Relaxed structures: P63/mmc V2AlC(0001) on R3c BiAlO3(11-20)

11 cells of V2AlC(0001) on 2 of BiAlO3(11-20), with [14-50] along [2-201]; the film is strained by +4.8% and −1.2% in the plane and −1.1% along its normal. The learned potential PET-MAD placed the film on the substrate, for up to three pairs of terminations. DFT then relaxed up to 6 Å on each side of the interface, with the rest of the substrate held and the rest of the film rigid, and the same atoms of each slab alone.

The strained slab of P63/mmc V2AlC(0001) alone (22 Al, 22 C and 44 V atoms), relaxed in r2SCAN+rVV10:
88
Lattice="0.0728 7.5934 0 -10.7756 0 0 0 0 24" pbc="T T F"
V -3.564 0.353 6.573
V -6.497 1.044 6.573
V -9.429 1.734 6.573
V -1.585 2.424 6.573
V -4.518 3.114 6.573
V -7.45 3.805 6.573
V -10.382 4.495 6.573
V -2.538 5.185 6.573
V -5.471 5.876 6.573
V -8.403 6.566 6.573
V -0.559 7.256 6.573
C -9.769 0.106 7.595
C -1.925 0.796 7.595
C -4.858 1.486 7.595
C -7.79 2.177 7.595
C -10.722 2.867 7.595
C -2.879 3.557 7.595
C -5.811 4.247 7.595
C -8.743 4.938 7.595
C -0.9 5.628 7.595
C -3.832 6.318 7.595
C -6.764 7.009 7.595
V -8.129 0.556 8.73
V -0.286 1.247 8.73
V -3.218 1.937 8.73
V -6.15 2.627 8.73
V -9.082 3.318 8.73
V -1.239 4.008 8.73
V -4.171 4.698 8.73
V -7.103 5.389 8.73
V -10.035 6.079 8.73
V -2.192 6.769 8.73
V -5.124 7.46 8.73
Al -3.561 0.286 10.875
Al -6.493 0.976 10.875
Al -9.426 1.667 10.875
Al -1.582 2.357 10.875
Al -4.514 3.047 10.875
Al -7.447 3.737 10.875
Al -10.379 4.428 10.875
Al -2.535 5.118 10.875
Al -5.468 5.808 10.875
Al -8.4 6.499 10.875
Al -0.556 7.189 10.875
V -8.134 0.536 13.011
V -0.291 1.226 13.011
V -3.223 1.916 13.011
V -6.155 2.607 13.011
V -9.087 3.297 13.011
V -1.244 3.987 13.011
V -4.176 4.678 13.011
V -7.108 5.368 13.011
V -10.04 6.058 13.011
V -2.197 6.748 13.011
V -5.129 7.439 13.011
C -9.771 0.083 14.12
C -1.927 0.773 14.12
C -4.859 1.463 14.12
C -7.792 2.154 14.12
C -10.724 2.844 14.12
C -2.88 3.534 14.12
C -5.812 4.225 14.12
C -8.745 4.915 14.12
C -0.901 5.605 14.12
C -3.833 6.295 14.12
C -6.766 6.986 14.12
V -3.564 0.322 15.221
V -6.496 1.013 15.221
V -9.429 1.703 15.221
V -1.585 2.393 15.221
V -4.517 3.084 15.221
V -7.45 3.774 15.221
V -10.382 4.464 15.221
V -2.538 5.154 15.221
V -5.47 5.845 15.221
V -8.403 6.535 15.221
V -0.559 7.225 15.221
Al -8.137 0.565 17.408
Al -0.294 1.256 17.408
Al -3.226 1.946 17.408
Al -6.158 2.636 17.408
Al -9.09 3.327 17.408
Al -1.247 4.017 17.408
Al -4.179 4.707 17.408
Al -7.111 5.398 17.408
Al -10.044 6.088 17.408
Al -2.2 6.778 17.408
Al -5.132 7.468 17.408

The interface (50 Al, 28 Bi, 22 C, 84 O and 44 V atoms), relaxed in r2SCAN+rVV10:
228
Lattice="0.0728 7.5934 0 -10.7756 0 0 0 0 44.8" pbc="T T F"
O -6.6 2.322 6.86
O -1.212 2.322 6.86
O -6.362 5.783 7.024
O -0.974 5.783 7.024
Bi -5.538 3.905 7.757
Bi -0.15 3.905 7.757
Bi -5.542 0.099 7.934
Bi -0.154 0.099 7.934
O -7.725 0.223 7.923
O -2.337 0.223 7.923
Al -7.655 2.039 8.322
Al -2.267 2.039 8.322
Al -7.65 5.962 8.362
Al -2.262 5.962 8.362
O -7.6 4.07 8.467
O -2.212 4.07 8.467
O -6.21 1.868 9.401
O -0.823 1.868 9.401
O -9.107 6.189 9.38
O -3.719 6.189 9.38
O -8.938 2.037 9.577
O -3.55 2.037 9.577
O -6.343 6.305 9.587
O -0.955 6.305 9.587
O -10.29 4.061 10.588
O -4.903 4.061 10.588
Al -10.466 2.127 10.797
Al -5.079 2.127 10.797
Al -10.407 5.93 10.802
Al -5.02 5.93 10.802
Bi -8.056 0.138 10.891
Bi -2.668 0.138 10.891
Bi -8.051 3.9 10.887
Bi -2.663 3.9 10.887
O -10.279 0.266 11.135
O -4.892 0.266 11.135
O -8.844 5.84 12.009
O -3.456 5.84 12.009
O -6.387 2.368 12.121
O -0.999 2.368 12.121
O -9.074 2.361 12.207
O -3.686 2.361 12.207
O -6.157 5.865 12.317
O -0.769 5.865 12.317
O -7.623 0.262 13.291
O -2.235 0.262 13.291
Bi -10.713 0.044 13.505
Bi -5.325 0.044 13.505
Al -7.752 2.116 13.505
Al -2.364 2.116 13.505
Bi -10.676 3.841 13.505
Bi -5.289 3.841 13.505
Al -7.716 5.913 13.505
Al -2.328 5.913 13.505
O -7.587 4.058 13.719
O -2.199 4.058 13.719
O -6.194 2.068 14.694
O -0.806 2.068 14.694
O -9.063 6.168 14.778
O -3.676 6.168 14.778
O -6.37 6.168 14.908
O -0.982 6.168 14.908
O -8.887 2.068 14.992
O -3.5 2.068 14.992
O -10.28 4.058 15.967
O -4.893 4.058 15.967
Bi -8.019 0.044 16.181
Bi -2.631 0.044 16.181
Al -10.446 2.116 16.181
Al -5.058 2.116 16.181
Bi -7.983 3.841 16.181
Bi -2.595 3.841 16.181
Al -10.41 5.913 16.181
Al -5.022 5.913 16.181
O -10.317 0.262 16.395
O -4.929 0.262 16.395
O -8.851 5.865 17.369
O -3.463 5.865 17.369
O -6.406 2.372 17.454
O -1.018 2.372 17.454
O -9.1 2.372 17.583
O -3.712 2.372 17.583
O -6.157 5.865 17.668
O -0.769 5.865 17.668
O -7.623 0.262 18.643
O -2.235 0.262 18.643
Bi -10.713 0.044 18.857
Bi -5.325 0.044 18.857
Al -7.752 2.116 18.857
Al -2.364 2.116 18.857
Bi -10.676 3.841 18.857
Bi -5.289 3.841 18.857
Al -7.716 5.913 18.857
Al -2.328 5.913 18.857
O -7.587 4.058 19.07
O -2.199 4.058 19.07
O -0.83 2.139 20.037
O -6.202 2.053 20.07
O -8.957 6.025 20.247
O -0.915 6.09 20.157
O -6.306 6.152 20.2
O -8.909 2.149 20.272
O -3.568 6.088 20.274
O -3.494 2.058 20.35
O -4.906 4.064 21.259
Bi -2.651 0.196 21.427
O -10.378 0.279 21.371
Bi -8.074 3.944 21.362
Bi -2.599 3.939 21.446
Bi -8.178 0.226 21.491
O -10.263 4.072 21.463
Al -10.548 2.124 21.612
Al -5.117 2.104 21.612
Al -5.14 5.93 21.593
Al -10.516 5.988 21.61
O -4.869 0.217 21.728
O -9.028 1.942 22.782
O -1.177 2.219 22.776
O -6.368 2.434 22.939
O -3.765 2.498 22.927
O -1.029 5.921 22.859
O -6.349 5.601 23.009
O -9.014 6.364 22.963
O -3.661 5.447 23.14
O -2.822 0.249 23.871
Al -7.748 2.382 24.036
O -8.41 4.035 23.972
Al -7.795 5.673 24.016
Al -2.269 6.18 24.014
Al -2.379 1.94 24.06
Bi -4.87 3.975 24.207
Bi -10.174 0.475 24.686
Bi -10.523 3.833 24.785
Bi -5.295 0.12 24.877
O -7.885 0.87 24.979
O -2.807 3.348 25.132
O -1.44 1.451 25.828
O -7.972 5.852 25.813
O -2.015 5.969 25.764
O -7.096 3.077 25.875
V -7.509 1.418 26.952
V -2.637 2.757 26.967
V -8.404 4.201 27.048
V -10.57 2.076 27.064
V -5.66 3.448 27.149
V -0.744 4.98 27.128
V -3.532 5.659 27.116
V -6.504 6.252 27.129
V -9.342 6.856 27.093
V -1.585 7.565 27.097
V -4.605 0.792 27.278
C -8.838 2.526 28.087
C -1.02 3.273 28.122
C -3.924 3.97 28.083
C -0.034 0.449 28.156
C -2.92 1.175 28.21
C -5.947 1.883 28.24
C -6.84 4.629 28.216
C -9.811 5.302 28.155
C -4.856 6.722 28.24
C -7.781 7.375 28.176
C -1.968 6.012 28.331
V -9.166 0.938 29.211
V -10.116 3.667 29.206
V -6.27 0.258 29.296
V -1.33 1.644 29.278
V -4.236 2.37 29.289
V -7.244 2.996 29.279
V -2.305 4.333 29.263
V -5.2 5.07 29.275
V -8.153 5.742 29.283
V -0.287 6.459 29.292
V -3.227 7.16 29.332
Al -4.602 0.663 31.422
Al -7.535 1.353 31.422
Al -10.467 2.044 31.422
Al -2.623 2.734 31.422
Al -5.556 3.424 31.422
Al -8.488 4.115 31.422
Al -0.644 4.805 31.422
Al -3.576 5.495 31.422
Al -6.509 6.186 31.422
Al -9.441 6.876 31.422
Al -1.597 7.566 31.422
V -6.243 0.223 33.559
V -9.175 0.913 33.559
V -1.332 1.603 33.559
V -4.264 2.293 33.559
V -7.196 2.984 33.559
V -10.128 3.674 33.559
V -2.285 4.364 33.559
V -5.217 5.055 33.559
V -8.149 5.745 33.559
V -0.306 6.435 33.559
V -3.238 7.126 33.559
C -0.036 0.46 34.667
C -2.968 1.15 34.667
C -5.901 1.841 34.667
C -8.833 2.531 34.667
C -0.989 3.221 34.667
C -3.921 3.911 34.667
C -6.854 4.602 34.667
C -9.786 5.292 34.667
C -1.942 5.982 34.667
C -4.875 6.673 34.667
C -7.807 7.363 34.667
V -1.673 0.009 35.769
V -4.605 0.7 35.769
V -7.537 1.39 35.769
V -10.47 2.08 35.769
V -2.626 2.77 35.769
V -5.559 3.461 35.769
V -8.491 4.151 35.769
V -0.647 4.841 35.769
V -3.579 5.532 35.769
V -6.512 6.222 35.769
V -9.444 6.912 35.769
Al -6.246 0.252 37.956
Al -9.178 0.943 37.956
Al -1.335 1.633 37.956
Al -4.267 2.323 37.956
Al -7.199 3.013 37.956
Al -10.132 3.704 37.956
Al -2.288 4.394 37.956
Al -5.22 5.084 37.956
Al -8.152 5.775 37.956
Al -0.309 6.465 37.956
Al -3.241 7.155 37.956

The interface (50 Al, 28 Bi, 22 C, 84 O and 44 V atoms), relaxed in r2SCAN+rVV10:
228
Lattice="0.0728 7.5934 0 -10.7756 0 0 0 0 44.8" pbc="T T F"
O -6.263 5.861 6.941
O -0.875 5.861 6.941
O -9.549 2.212 7.097
O -4.161 2.212 7.097
Bi -5.444 0.047 7.843
Bi -0.056 0.047 7.843
O -7.594 0.384 7.813
O -2.206 0.384 7.813
Al -8.064 2.104 8.136
Al -2.676 2.104 8.136
Bi -10.579 3.829 8.061
Bi -5.191 3.829 8.061
O -7.77 3.985 8.156
O -2.383 3.985 8.156
Al -7.569 5.832 8.182
Al -2.182 5.832 8.182
O -6.21 2.132 9.176
O -0.822 2.132 9.176
O -9.052 6.189 9.222
O -3.665 6.189 9.222
O -6.391 6.183 9.54
O -1.003 6.183 9.54
O -8.891 2.035 9.723
O -3.503 2.035 9.723
O -10.261 4.073 10.489
O -4.873 4.073 10.489
Bi -8.012 0.033 10.736
Bi -2.624 0.033 10.736
Al -10.481 2.102 10.726
Al -5.094 2.102 10.726
Al -10.412 5.932 10.738
Al -5.024 5.932 10.738
Bi -7.989 3.825 10.807
Bi -2.601 3.825 10.807
O -10.33 0.254 10.985
O -4.942 0.254 10.985
O -8.849 5.852 11.916
O -3.461 5.852 11.916
O -6.426 2.374 12.005
O -1.038 2.374 12.005
O -9.129 2.416 12.203
O -3.741 2.416 12.203
O -6.157 5.865 12.242
O -0.769 5.865 12.242
O -7.623 0.262 13.217
O -2.235 0.262 13.217
Bi -10.713 0.044 13.43
Bi -5.325 0.044 13.43
Al -7.752 2.116 13.43
Al -2.364 2.116 13.43
Bi -10.676 3.841 13.43
Bi -5.289 3.841 13.43
Al -7.716 5.913 13.43
Al -2.328 5.913 13.43
O -7.587 4.058 13.644
O -2.199 4.058 13.644
O -6.194 2.068 14.619
O -0.806 2.068 14.619
O -9.063 6.168 14.704
O -3.676 6.168 14.704
O -6.37 6.168 14.833
O -0.982 6.168 14.833
O -8.887 2.068 14.918
O -3.5 2.068 14.918
O -10.28 4.058 15.892
O -4.893 4.058 15.892
Bi -8.019 0.044 16.106
Bi -2.631 0.044 16.106
Al -10.446 2.116 16.106
Al -5.058 2.116 16.106
Bi -7.983 3.841 16.106
Bi -2.595 3.841 16.106
Al -10.41 5.913 16.106
Al -5.022 5.913 16.106
O -10.317 0.262 16.32
O -4.929 0.262 16.32
O -8.851 5.865 17.295
O -3.463 5.865 17.295
O -6.406 2.372 17.379
O -1.018 2.372 17.379
O -9.1 2.372 17.509
O -3.712 2.372 17.509
O -6.157 5.865 17.593
O -0.769 5.865 17.593
O -7.623 0.262 18.568
O -2.235 0.262 18.568
Bi -10.713 0.044 18.782
Bi -5.325 0.044 18.782
Al -7.752 2.116 18.782
Al -2.364 2.116 18.782
Bi -10.676 3.841 18.782
Bi -5.289 3.841 18.782
Al -7.716 5.913 18.782
Al -2.328 5.913 18.782
O -7.587 4.058 18.996
O -2.199 4.058 18.996
O -0.805 2.049 19.942
O -6.211 2.012 19.991
O -8.988 6.126 20.12
O -0.908 6.162 20.107
O -8.903 2.029 20.239
O -3.61 6.103 20.167
O -6.333 6.196 20.159
O -3.492 2.065 20.313
O -4.966 4.032 21.166
O -10.34 4.058 21.191
Bi -8.149 0.176 21.276
Bi -2.598 0.178 21.334
Bi -8.098 4.008 21.411
Bi -2.577 3.999 21.412
Al -10.54 2.146 21.525
Al -5.099 2.126 21.498
Al -5.098 5.928 21.512
O -10.31 0.276 21.625
Al -10.556 5.954 21.62
O -4.878 0.255 21.687
O -1.271 2.344 22.582
O -1.178 5.818 22.725
O -9.038 2.44 22.817
O -9.041 5.718 22.806
O -6.39 2.474 22.912
O -6.406 5.516 22.878
O -3.777 2.655 23.017
O -3.8 5.509 22.955
O -2.674 0.256 23.677
Al -7.769 1.902 23.922
Al -2.402 1.947 23.94
O -7.587 0.172 24.003
Al -7.749 6.04 23.963
Al -2.414 6.117 23.978
Bi -5.131 4.064 24.069
Bi -10.677 3.921 24.647
Bi -5.236 0.191 24.677
Bi -10.569 0.941 24.889
O -1.944 4.766 25.064
O -7.197 5.325 25.539
O -7.456 2.383 25.618
O -2.82 2.134 25.722
O -3.348 6.537 25.717
O -9.627 6.161 25.956
V -2.227 5.327 26.921
V -3.146 0.428 27.028
V -6.194 1.245 27.018
V -8.935 1.889 27.026
V -1.199 2.49 27.016
V -4.038 3.156 27.03
V -7.119 3.878 26.966
V -4.981 6.035 26.969
V -8.089 6.569 27.046
V -0.072 7.26 27.148
V -10.008 4.659 27.189
C -5.419 4.359 27.994
C -6.339 7.132 28.043
C -1.523 0.897 28.128
C -4.469 1.586 28.076
C -10.301 2.944 28.138
C -2.476 3.668 28.093
C -9.351 0.234 28.162
C -7.401 2.311 28.242
C -8.323 5.026 28.191
C -0.562 5.703 28.197
C -3.434 6.413 28.213
V -7.708 0.631 29.217
V -10.671 1.348 29.238
V -2.828 2.05 29.239
V -5.732 2.764 29.198
V -0.865 4.074 29.227
V -3.792 4.779 29.206
V -6.652 5.503 29.19
V -1.81 6.883 29.238
V -4.739 7.578 29.202
V -8.693 3.429 29.262
V -9.614 6.193 29.306
Al -3.159 0.389 31.373
Al -6.091 1.079 31.373
Al -9.023 1.769 31.373
Al -1.18 2.46 31.373
Al -4.112 3.15 31.373
Al -7.044 3.84 31.373
Al -9.976 4.531 31.373
Al -2.133 5.221 31.373
Al -5.065 5.911 31.373
Al -7.997 6.601 31.373
Al -0.154 7.292 31.373
V -7.732 0.638 33.51
V -10.664 1.329 33.51
V -2.82 2.019 33.51
V -5.753 2.709 33.51
V -8.685 3.4 33.51
V -0.841 4.09 33.51
V -3.773 4.78 33.51
V -6.706 5.471 33.51
V -9.638 6.161 33.51
V -1.794 6.851 33.51
V -4.726 7.542 33.51
C -9.368 0.185 34.619
C -1.525 0.876 34.619
C -4.457 1.566 34.619
C -7.389 2.256 34.619
C -10.321 2.947 34.619
C -2.478 3.637 34.619
C -5.41 4.327 34.619
C -8.342 5.018 34.619
C -0.499 5.708 34.619
C -3.431 6.398 34.619
C -6.363 7.089 34.619
V -3.162 0.425 35.72
V -6.094 1.115 35.72
V -9.026 1.806 35.72
V -1.183 2.496 35.72
V -4.115 3.186 35.72
V -7.047 3.877 35.72
V -9.979 4.567 35.72
V -2.136 5.257 35.72
V -5.068 5.948 35.72
V -8 6.638 35.72
V -0.157 7.328 35.72
Al -7.735 0.668 37.907
Al -10.667 1.359 37.907
Al -2.824 2.049 37.907
Al -5.756 2.739 37.907
Al -8.688 3.429 37.907
Al -0.845 4.12 37.907
Al -3.777 4.81 37.907
Al -6.709 5.5 37.907
Al -9.641 6.191 37.907
Al -1.798 6.881 37.907
Al -4.73 7.571 37.907
